Relaxed structures from a DFT study of interstitial Ni at the As core of the 30° Shockley partial in GaAs (F-43m)

They can include metastable forms and reference structures, such as a clean host or a free molecule. Learned potentials proposed many of the starting structures, and made any amorphous part.

The defect in the dipole's cell (As288Ga288Ni, charge -1, net moment 1 μB), relaxed in r2SCAN:
577
Lattice="21.4436 -19.6645 0.9696 20.3312 19.6645 -0.8532 0 0 16.0337" pbc="T T T"
As 12.496 9.402 -0.37
Ga 28.732 10.253 -0.276
As 17.194 6.129 -0.193
As 24.156 6.127 -0.154
Ga 19.514 6.939 -0.156
Ga 26.462 6.948 -0.204
As 19.492 9.394 -0.167
As 26.435 9.402 -0.204
Ga 14.83 10.21 -0.239
Ga 21.809 10.21 -0.157
As 14.857 12.672 -0.209
Ga 24.22 3.673 -0.103
As 21.816 12.666 -0.118
Ga 17.188 13.484 -0.133
Ga 24.129 13.488 -0.14
As 24.165 15.944 -0.064
As 17.252 15.939 -0.045
Ga 19.583 16.773 -0.016
Ga 15.153 0.41 0.055
Ga 26.864 -2.86 0.231
As 12.853 -0.355 0.215
Ga 12.972 -2.82 0.298
As 31.645 -3.588 0.39
Ga 10.708 -6.169 0.517
Ga 31.626 -6.071 0.488
As 8.396 -6.971 0.614
As 10.699 -3.721 0.559
Ga 6.142 -2.888 0.741
Ga 10.082 -0.246 0.828
Ga 34 -2.81 0.859
As 6.275 -0.422 0.883
Ga 3.997 0.424 0.969
As 41.214 -0.428 1.101
Ga 38.928 0.41 1.162
As 4.226 2.878 1.201
As 34.16 -0.367 1.28
Ga 6.58 3.686 1.264
As 6.641 6.146 1.358
Ga 34.488 3.748 1.506
As 34.527 6.19 1.537
Ga 8.99 6.922 1.539
As 11.363 2.675 1.625
Ga 11.33 10.249 1.607
As 32.189 2.996 1.674
As 13.668 6.085 1.707
Ga 29.909 7.003 1.674
As 29.894 9.443 1.699
Ga 13.67 3.601 1.766
Ga 27.68 3.681 1.847
As 27.624 6.138 1.79
Ga 15.996 6.919 1.795
As 15.994 9.383 1.777
As 22.964 9.39 1.843
Ga 18.32 10.202 1.834
Ga 25.274 10.208 1.81
As 25.269 12.659 1.849
As 18.431 2.851 1.897
As 25.384 2.855 1.905
Ga 20.741 3.667 1.911
As 20.68 6.12 1.855
Ga 22.992 6.936 1.85
As 18.339 12.661 1.873
Ga 20.66 13.484 1.895
As 23.224 -0.422 2.039
As 30.044 -0.41 1.95
Ga 18.574 0.4 2.048
Ga 25.522 0.402 2.002
As 20.713 15.941 1.98
Ga 23.031 16.778 1.966
As 16.284 -0.421 2.088
As 18.728 -16.791 2.209
Ga 21.041 -15.961 2.176
As 21.048 -3.688 2.183
Ga 16.403 -2.87 2.207
Ga 23.358 -2.873 2.185
Ni 11.743 0.394 2.182
As 21.108 -13.506 2.25
Ga 16.5 -12.669 2.312
Ga 23.429 -12.686 2.258
As 16.505 -10.22 2.335
As 23.453 -10.23 2.285
Ga 18.814 -9.406 2.289
Ga 25.778 -9.417 2.326
As 18.793 -6.955 2.271
As 25.771 -6.96 2.3
Ga 14.16 -6.142 2.348
Ga 21.104 -6.14 2.253
As 14.109 -3.694 2.297
As 28.055 -3.681 2.278
Ga 30.374 -2.823 2.315
Ga 28.096 -6.138 2.37
Ga 32.169 0.656 2.374
As 30.451 -10.263 2.472
Ga 11.877 -9.425 2.46
As 11.865 -6.982 2.493
As 32.794 -6.938 2.529
Ga 7.241 -6.184 2.643
Ga 9.533 -2.918 2.63
As 7.244 -3.741 2.721
Ga 35.136 -6.154 2.753
As 35.19 -3.695 2.841
Ga 37.546 -2.893 2.937
Ga 7.425 0.406 2.934
As 2.847 -0.42 2.964
Ga 0.558 0.416 3.023
As 37.785 -0.44 3.147
As 9.649 -0.513 3.189
Ga 35.504 0.364 3.245
As 7.744 2.844 3.274
As 35.615 2.853 3.46
Ga 10.154 3.538 3.545
As 10.157 6.044 3.57
Ga 33.379 6.995 3.559
As 12.492 9.391 3.637
Ga 31.083 3.849 3.688
As 31.051 6.264 3.681
Ga 12.481 6.91 3.68
Ga 28.736 10.221 3.728
As 14.913 2.812 3.812
As 28.842 2.861 3.838
As 17.183 6.11 3.813
Ga 26.464 6.946 3.801
As 19.486 9.384 3.84
As 26.432 9.395 3.802
Ga 14.822 10.209 3.768
As 14.846 12.675 3.801
As 21.918 2.85 3.924
Ga 17.227 3.653 3.875
Ga 24.218 3.668 3.903
As 24.159 6.122 3.851
Ga 19.504 6.928 3.85
Ga 21.803 10.204 3.851
As 21.811 12.66 3.889
Ga 17.177 13.483 3.879
Ga 24.123 13.483 3.868
As 24.158 15.938 3.949
As 19.77 -0.421 4.049
As 26.631 -0.424 4.049
Ga 22.062 0.398 4.031
Ga 28.915 0.38 3.974
As 17.233 15.94 3.974
Ga 19.561 16.774 3.997
As 12.799 -0.473 4.104
Ga 15.082 0.359 4.085
As 22.181 -16.786 4.173
Ga 17.576 -15.966 4.231
Ga 24.512 -15.958 4.183
As 17.581 -3.693 4.209
As 24.535 -3.694 4.212
Ga 19.88 -2.871 4.177
Ga 26.851 -2.868 4.246
As 17.64 -13.508 4.299
As 24.585 -13.501 4.263
Ga 19.951 -12.686 4.263
Ga 26.92 -12.69 4.324
As 19.968 -10.23 4.29
As 26.952 -10.226 4.345
Ga 15.351 -9.41 4.35
Ga 22.285 -9.413 4.286
As 15.331 -6.964 4.336
As 22.27 -6.959 4.265
Ga 17.634 -6.142 4.276
Ga 24.59 -6.147 4.289
Ga 12.981 -2.886 4.332
As 13.049 -10.234 4.436
Ga 29.288 -9.413 4.449
As 29.3 -6.937 4.401
As 31.66 -3.586 4.395
Ga 10.708 -6.206 4.53
Ga 31.63 -6.07 4.494
As 8.396 -7.002 4.621
As 10.705 -3.773 4.574
Ga 6.134 -2.892 4.759
Ga 34.039 -2.848 4.852
As 6.251 -0.428 4.912
Ga 32.253 0.65 4.857
Ga 3.984 0.425 4.996
As 41.156 -0.425 5.124
Ga 38.867 0.411 5.199
As 4.222 2.88 5.214
As 34.374 -0.433 5.274
Ga 6.577 3.687 5.269
As 6.637 6.144 5.368
Ga 34.509 3.752 5.483
As 34.535 6.191 5.543
Ga 8.989 6.913 5.535
As 32.226 2.975 5.637
Ga 11.327 10.246 5.613
As 11.375 2.742 5.66
As 13.671 6.09 5.713
Ga 29.903 7.002 5.714
As 29.893 9.436 5.722
Ga 13.706 3.617 5.776
Ga 27.671 3.681 5.826
As 27.618 6.136 5.799
Ga 16 6.92 5.8
As 15.993 9.382 5.782
Ga 18.319 10.198 5.841
Ga 25.269 10.196 5.818
As 30.242 -0.352 5.945
As 18.437 2.849 5.896
As 25.377 2.853 5.913
Ga 20.745 3.665 5.915
As 20.68 6.118 5.86
Ga 22.992 6.931 5.854
As 22.96 9.383 5.85
As 25.26 12.644 5.857
As 18.338 12.656 5.878
Ga 20.656 13.479 5.901
Ga 18.616 0.401 6.04
Ga 25.487 0.4 6.039
As 20.703 15.935 5.983
Ga 23.014 16.775 5.969
As 16.342 -0.435 6.061
As 23.201 -0.426 6.063
As 18.712 -16.789 6.223
Ga 21.028 -15.958 6.188
As 21.047 -3.691 6.196
Ga 16.432 -2.883 6.216
Ga 23.355 -2.876 6.196
Ga 11.665 0.317 6.156
As 21.101 -13.502 6.26
Ga 16.505 -12.668 6.318
Ga 23.423 -12.681 6.267
As 16.507 -10.221 6.346
As 23.451 -10.224 6.294
Ga 18.815 -9.408 6.3
Ga 25.779 -9.41 6.337
As 18.794 -6.957 6.283
As 25.777 -6.95 6.309
Ga 21.104 -6.142 6.264
As 14.151 -3.737 6.303
As 28.077 -3.661 6.282
Ga 30.402 -2.786 6.314
Ga 14.181 -6.179 6.358
Ga 28.106 -6.124 6.377
As 30.451 -10.27 6.477
Ga 11.89 -9.472 6.462
As 11.893 -7.046 6.476
As 32.789 -6.94 6.538
Ga 7.232 -6.212 6.643
Ga 9.543 -3.027 6.629
As 7.232 -3.774 6.726
Ga 35.129 -6.153 6.771
As 35.173 -3.693 6.876
Ga 37.522 -2.881 6.957
As 2.804 -0.423 6.96
Ga 0.536 0.421 7.017
Ga 7.343 0.417 6.957
As 9.53 -0.624 7.214
As 37.699 -0.42 7.198
Ga 35.406 0.444 7.333
As 7.754 2.842 7.281
As 35.594 2.903 7.483
Ga 10.158 3.576 7.582
As 10.155 6.064 7.58
Ga 33.378 6.977 7.575
As 12.493 9.396 7.644
Ga 31.084 3.726 7.676
As 31.071 6.177 7.681
Ga 12.488 6.918 7.686
Ga 28.727 10.224 7.737
As 14.947 2.838 7.821
As 28.813 2.883 7.838
As 17.194 6.123 7.82
Ga 26.459 6.936 7.811
As 19.488 9.389 7.849
As 26.429 9.387 7.811
Ga 14.827 10.206 7.774
As 14.852 12.668 7.806
Ga 29 0.438 7.91
As 21.917 2.849 7.934
Ga 17.258 3.669 7.88
Ga 24.219 3.669 7.912
As 24.153 6.121 7.861
Ga 19.513 6.935 7.858
Ga 21.805 10.204 7.859
As 21.806 12.659 7.897
Ga 17.183 13.481 7.884
Ga 24.117 13.477 7.873
As 24.14 15.931 7.95
As 26.701 -0.411 8.028
Ga 15.219 0.398 8.047
As 17.241 15.937 7.972
Ga 19.568 16.772 8.004
As 12.972 -0.472 8.106
As 19.758 -0.422 8.071
Ga 22.047 0.397 8.055
As 22.177 -16.783 8.18
Ga 17.574 -15.959 8.248
Ga 24.507 -15.951 8.189
As 17.586 -3.699 8.228
As 24.544 -3.686 8.22
Ga 19.883 -2.873 8.192
Ga 26.862 -2.86 8.247
As 17.636 -13.501 8.312
As 24.582 -13.496 8.271
Ga 19.948 -12.683 8.275
Ga 26.919 -12.692 8.334
As 19.969 -10.228 8.301
Ga 22.286 -9.41 8.296
As 22.274 -6.956 8.276
Ga 17.635 -6.149 8.292
Ga 24.594 -6.141 8.297
Ga 13.002 -2.926 8.302
As 26.95 -10.228 8.354
Ga 15.348 -9.425 8.367
As 15.333 -6.978 8.36
As 29.296 -6.94 8.409
As 31.643 -3.588 8.406
As 13.043 -10.246 8.461
Ga 29.287 -9.416 8.454
Ga 10.739 -6.31 8.501
Ga 31.624 -6.071 8.504
As 10.768 -3.903 8.508
As 8.397 -7.008 8.623
Ga 6.108 -2.902 8.747
Ga 33.999 -2.809 8.876
As 6.136 -0.43 8.893
Ga 3.897 0.442 8.994
As 41.181 -0.428 9.13
Ga 38.905 0.411 9.184
As 4.217 2.885 9.22
As 34.163 -0.367 9.298
Ga 6.588 3.677 9.279
As 6.637 6.138 9.379
Ga 34.488 3.747 9.53
Ga 8.987 6.921 9.549
As 34.527 6.189 9.568
Ga 11.329 10.248 9.621
As 11.432 2.806 9.662
As 32.188 2.996 9.694
As 13.691 6.123 9.72
Ga 29.909 6.996 9.692
As 29.895 9.435 9.718
As 9.583 -0.626 9.768
Ga 13.751 3.663 9.786
As 27.623 6.134 9.808
Ga 16.018 6.939 9.809
As 16.002 9.397 9.793
Ga 25.274 10.203 9.823
As 18.441 2.854 9.91
As 25.383 2.855 9.922
Ga 20.749 3.669 9.925
Ga 27.679 3.678 9.865
As 20.683 6.122 9.871
Ga 22.994 6.936 9.866
As 22.964 9.389 9.859
Ga 18.326 10.209 9.851
As 18.339 12.665 9.89
As 25.268 12.654 9.857
Ga 20.659 13.484 9.912
As 30.044 -0.409 9.969
Ga 11.777 0.391 10.027
Ga 25.524 0.402 10.023
As 20.705 15.939 9.996
Ga 23.02 16.773 9.979
As 16.321 -0.425 10.091
As 23.227 -0.422 10.064
Ga 18.605 0.405 10.064
As 18.719 -16.79 10.229
Ga 21.03 -15.956 10.196
As 21.053 -3.689 10.208
Ga 16.427 -2.877 10.225
Ga 23.362 -2.872 10.206
As 21.102 -13.502 10.27
Ga 16.499 -12.671 10.336
Ga 23.422 -12.682 10.278
As 23.45 -10.226 10.304
Ga 18.815 -9.409 10.312
Ga 25.775 -9.413 10.345
As 18.796 -6.958 10.297
As 25.769 -6.957 10.318
Ga 21.107 -6.141 10.274
As 14.138 -3.72 10.315
As 28.054 -3.68 10.295
Ga 30.374 -2.822 10.333
As 16.506 -10.223 10.364
Ga 14.172 -6.168 10.368
Ga 28.096 -6.137 10.386
Ga 9.568 -3.009 10.431
Ga 32.17 0.655 10.394
As 30.45 -10.264 10.486
Ga 11.885 -9.454 10.488
As 11.88 -7.019 10.515
As 32.793 -6.938 10.544
Ga 7.241 -6.196 10.642
As 7.257 -3.753 10.7
Ga 35.135 -6.154 10.769
Ga 7.494 0.409 10.771
As 35.188 -3.696 10.859
Ga 37.543 -2.894 10.958
As 2.797 -0.425 10.986
Ga 0.523 0.421 11.05
As 37.78 -0.441 11.176
Ga 35.501 0.362 11.27
As 7.806 2.825 11.273
As 35.613 2.851 11.483
Ga 10.191 3.589 11.598
As 10.166 6.074 11.586
Ga 33.377 7.004 11.591
Ga 31.084 3.852 11.709
As 31.05 6.267 11.702
Ga 12.497 6.93 11.698
As 12.497 9.405 11.653
Ga 28.739 10.23 11.742
As 14.942 2.854 11.836
As 17.196 6.126 11.831
Ga 26.466 6.95 11.818
As 26.435 9.402 11.818
Ga 14.829 10.218 11.785
As 14.849 12.681 11.818
As 21.918 2.853 11.943
As 28.842 2.863 11.858
Ga 17.261 3.672 11.894
Ga 24.22 3.67 11.921
As 24.161 6.125 11.869
Ga 19.516 6.938 11.868
As 19.494 9.393 11.857
Ga 21.81 10.21 11.867
As 21.819 12.666 11.903
Ga 17.182 13.486 11.898
Ga 24.133 13.487 11.878
Ga 28.916 0.381 11.994
As 17.237 15.942 11.993
As 24.177 15.944 11.951
Ga 19.566 16.774 12.018
As 12.836 -0.446 12.092
As 19.765 -0.418 12.079
As 26.633 -0.423 12.07
Ga 15.125 0.408 12.053
Ga 22.06 0.401 12.056
As 22.177 -16.783 12.189
Ga 24.509 -15.952 12.198
As 17.581 -3.69 12.237
As 24.537 -3.693 12.233
Ga 19.882 -2.869 12.199
Ga 17.573 -15.966 12.253
As 17.64 -13.508 12.321
As 24.582 -13.497 12.281
Ga 19.95 -12.686 12.284
Ga 26.918 -12.689 12.341
As 19.969 -10.23 12.312
Ga 22.285 -9.413 12.306
As 22.272 -6.959 12.287
Ga 17.633 -6.141 12.3
Ga 24.591 -6.146 12.308
Ga 12.967 -2.894 12.303
Ga 26.853 -2.867 12.265
As 26.952 -10.226 12.36
Ga 15.348 -9.405 12.378
As 15.327 -6.957 12.372
As 29.3 -6.936 12.416
As 31.659 -3.587 12.412
As 13.044 -10.222 12.48
Ga 29.287 -9.41 12.463
Ga 10.695 -6.162 12.5
Ga 31.63 -6.071 12.51
As 10.671 -3.703 12.494
As 8.395 -6.989 12.629
Ga 6.159 -2.893 12.743
As 6.333 -0.424 12.811
Ga 34.038 -2.849 12.87
Ga 4.034 0.422 12.943
Ga 32.252 0.651 12.878
As 41.157 -0.426 13.16
Ga 38.868 0.41 13.228
As 4.241 2.875 13.215
As 34.371 -0.435 13.297
Ga 6.6 3.672 13.271
As 6.647 6.137 13.373
Ga 34.508 3.753 13.504
As 34.536 6.193 13.566
Ga 8.99 6.929 13.554
Ga 11.33 10.251 13.632
As 11.415 2.825 13.69
As 32.226 2.976 13.656
As 13.69 6.129 13.734
Ga 29.905 7.018 13.732
As 29.891 9.457 13.742
Ga 13.741 3.67 13.804
Ga 27.672 3.688 13.844
As 27.62 6.145 13.817
Ga 16.017 6.941 13.819
As 16.004 9.399 13.8
Ga 25.275 10.206 13.835
As 18.438 2.856 13.922
As 25.378 2.857 13.932
Ga 20.748 3.668 13.936
As 20.683 6.122 13.88
Ga 22.995 6.937 13.873
As 22.965 9.39 13.868
Ga 18.33 10.21 13.858
As 18.349 12.665 13.895
As 25.267 12.657 13.871
Ga 20.669 13.488 13.917
As 30.243 -0.352 13.963
As 20.726 15.943 13.998
Ga 23.046 16.781 13.979
As 16.285 -0.417 14.08
As 23.2 -0.423 14.084
Ga 11.797 0.423 14.111
Ga 18.581 0.405 14.058
Ga 25.487 0.403 14.058
As 18.714 -16.79 14.241
Ga 21.031 -15.96 14.207
As 21.046 -3.689 14.217
Ga 16.407 -2.866 14.226
Ga 23.355 -2.873 14.216
As 21.103 -13.504 14.28
Ga 16.505 -12.666 14.339
Ga 23.424 -12.681 14.288
As 23.454 -10.225 14.313
Ga 18.815 -9.406 14.32
As 18.793 -6.955 14.304
As 25.779 -6.95 14.326
Ga 21.104 -6.14 14.283
As 14.108 -3.682 14.323
As 28.078 -3.662 14.3
Ga 30.403 -2.786 14.332
As 16.507 -10.217 14.368
Ga 25.78 -9.409 14.354
Ga 14.156 -6.135 14.376
Ga 28.108 -6.124 14.394
As 30.451 -10.259 14.492
Ga 11.871 -9.401 14.487
As 11.85 -6.949 14.503
As 32.791 -6.936 14.556
Ga 9.546 -3.003 14.583
As 9.554 -0.544 14.579
Ga 7.238 -6.194 14.657
As 7.24 -3.752 14.731
Ga 35.131 -6.152 14.79
As 35.175 -3.692 14.894
Ga 7.345 0.463 14.892
Ga 37.526 -2.882 14.976
As 2.888 -0.418 14.954
Ga 0.594 0.416 15.026
As 37.701 -0.422 15.222
As 7.773 2.867 15.297
Ga 35.408 0.442 15.353
As 35.598 2.9 15.499
Ga 10.186 3.605 15.648
As 10.155 6.085 15.592
Ga 33.373 6.997 15.587
Ga 31.084 3.732 15.692
As 31.07 6.185 15.697
Ga 12.488 6.926 15.713
As 14.941 2.853 15.847
Ga 29.001 0.441 15.926
As 28.814 2.886 15.854
Ga 17.254 3.675 15.905
As 26.703 -0.411 16.044
As 21.916 2.852 15.954
As 19.735 -0.418 16.085
Ga 22.032 0.399 16.069
As 22.193 -16.787 16.191
Ga 24.522 -15.961 16.2
As 17.565 -3.687 16.239
As 24.545 -3.687 16.237
Ga 19.868 -2.869 16.205
Ga 17.577 -15.961 16.265
As 17.64 -13.503 16.329
As 24.591 -13.504 16.284
Ga 19.951 -12.684 16.292
Ga 26.926 -12.696 16.344
As 19.972 -10.229 16.318
Ga 22.288 -9.411 16.313
As 22.276 -6.956 16.292
Ga 17.623 -6.138 16.304
Ga 24.596 -6.141 16.313
As 26.954 -10.232 16.367
Ga 15.341 -9.406 16.379
As 15.317 -6.956 16.369
As 29.297 -6.939 16.427
As 13.033 -10.218 16.468
Ga 29.288 -9.414 16.473
